Relaxed structures from a DFT study of the aqueous cleavage of the Si-O bond of Si(CH3)3-OSi(OH)3 (a cluster model of a silylated oxide or low-k film) by OH⁻ with N(CH3)4⁺; 3 further explicit waters, its parts already together

They can include metastable forms and fragments. Learned potentials proposed many of the starting structures.

The reactants' complex (7 C, 31 H, 1 N, 8 O and 2 Si atoms, singlet), relaxed in B3LYP-D4 in a continuum of water:
49
pbc="F F F"
C 0.055 -3.311 0.624
Si -0.528 -2.469 -0.936
C 0.758 -2.616 -2.284
C -2.153 -3.199 -1.499
O -0.752 -0.865 -0.577
Si -0.988 0.609 -1.272
O -2.058 0.394 -2.528
O -1.486 1.66 -0.186
O 0.434 1.012 -2.008
O -4.493 -0.363 -1.402
C 3.268 0.564 2.853
N 2.173 0.529 1.831
C 0.95 -0.103 2.427
C 1.847 1.927 1.396
C 2.622 -0.272 0.645
O -3.803 1.055 0.835
O -0.628 4.078 0.06
O 1.314 3.601 -1.761
H 0.17 -4.395 0.457
H -0.668 -3.168 1.444
H 1.027 -2.91 0.953
H 0.429 -2.099 -3.201
H 0.943 -3.673 -2.537
H 1.713 -2.168 -1.965
H -2.927 -3.079 -0.723
H -2.511 -2.707 -2.418
H -2.047 -4.277 -1.709
H -2.955 0.109 -2.235
H -4.336 0.116 -0.548
H 0.745 1.947 -1.947
H -4.408 -1.303 -1.181
H 3.496 -0.465 3.154
H 2.921 1.147 3.715
H 4.149 1.035 2.403
H 1.207 -1.118 2.752
H 0.628 0.504 3.281
H 0.17 -0.139 1.66
H 2.741 2.366 0.938
H 1.546 2.503 2.278
H 1.027 1.884 0.674
H 1.814 -0.284 -0.093
H 2.848 -1.291 0.98
H 3.517 0.202 0.226
H -4.315 1.873 0.922
H -2.897 1.337 0.471
H -1.001 3.134 -0.04
H -1.33 4.668 -0.252
H 0.619 3.899 -1.116
H 1.155 4.12 -2.563

The products' complex (7 C, 31 H, 1 N, 8 O and 2 Si atoms, singlet), relaxed in B3LYP-D4 in a continuum of water:
49
pbc="F F F"
C 1.105 -2.227 -1.819
Si 2.255 -1.217 -0.748
C 2.272 -1.877 1
C 3.972 -1.202 -1.48
O 0.377 1.374 1.144
Si 0.001 2.902 0.904
O 1.35 3.866 0.835
O -0.915 3.141 -0.455
O -0.972 3.575 2.066
O 0.27 0.15 3.47
C -2.137 -0.211 -0.931
N -2.793 -0.79 0.287
C -3.066 0.306 1.274
C -1.88 -1.803 0.908
C -4.082 -1.448 -0.102
O 1.731 0.37 -0.724
O 3.368 2.537 -0.546
O 0.247 1.725 -2.555
H 1.037 -1.8 -2.834
H 1.469 -3.264 -1.911
H 0.09 -2.258 -1.393
H 2.912 -1.26 1.653
H 2.658 -2.909 1.021
H 1.256 -1.888 1.428
H 4.664 -0.612 -0.857
H 3.964 -0.761 -2.491
H 4.373 -2.226 -1.561
H 2.119 3.462 0.367
H -0.589 2.663 -1.253
H -0.626 3.584 2.969
H 0.796 -0.652 3.342
H -2.81 0.537 -1.366
H -1.95 -1.021 -1.644
H -1.196 0.255 -0.625
H -3.73 1.039 0.802
H -2.113 0.771 1.543
H -3.544 -0.133 2.157
H -2.371 -2.214 1.799
H -0.945 -1.305 1.183
H -1.688 -2.595 0.175
H -4.734 -0.694 -0.557
H -3.862 -2.247 -0.82
H -4.548 -1.863 0.8
H 0.315 0.622 2.583
H 1.159 0.72 0.074
H 3.496 2.916 -1.428
H 2.859 1.7 -0.697
H -0.372 1.127 -2.999
H 0.808 1.138 -1.987

An intermediate (7 C, 31 H, 1 N, 8 O and 2 Si atoms, singlet), relaxed in B3LYP-D4 in a continuum of water:
49
pbc="F F F"
C 1.07 1.592 1.443
Si 0.529 1.832 -0.358
C -1.246 1.452 -0.88
C 1.739 2.417 -1.694
O 1.05 -0.013 -0.706
Si 2.307 -0.933 -0.356
O 2.289 -1.682 1.113
O 2.369 -2.207 -1.406
O 3.741 -0.103 -0.369
O 0.068 3.619 0.063
C -1.333 -1.549 1.301
N -1.785 -2.777 0.567
C -2.304 -2.386 -0.784
C -0.63 -3.718 0.401
C -2.872 -3.454 1.345
O 2.185 5.025 0.904
O 0.341 -1.047 -3.101
O -1.71 3.933 2.035
H 0.609 0.685 1.864
H 2.163 1.452 1.494
H 0.816 2.441 2.094
H -1.625 2.243 -1.549
H -1.897 1.455 0.011
H -1.37 0.484 -1.383
H 1.936 1.65 -2.457
H 1.381 3.328 -2.2
H 2.705 2.675 -1.223
H 2.351 -1.114 1.895
H 1.788 -2.1 -2.185
H 3.827 0.608 -1.021
H -0.269 4.095 -0.709
H -0.951 -1.853 2.282
H -0.546 -1.063 0.716
H -2.192 -0.878 1.415
H -3.143 -1.693 -0.648
H -2.636 -3.292 -1.304
H -1.495 -1.9 -1.34
H -0.985 -4.615 -0.12
H 0.146 -3.218 -0.188
H -0.247 -3.978 1.394
H -3.193 -4.346 0.794
H -2.474 -3.734 2.327
H -3.708 -2.753 1.458
H 1.402 4.492 0.583
H 2.943 4.644 0.436
H 0.716 -0.49 -3.799
H 0.491 -0.54 -2.26
H -1.043 3.802 1.301
H -1.305 3.51 2.806
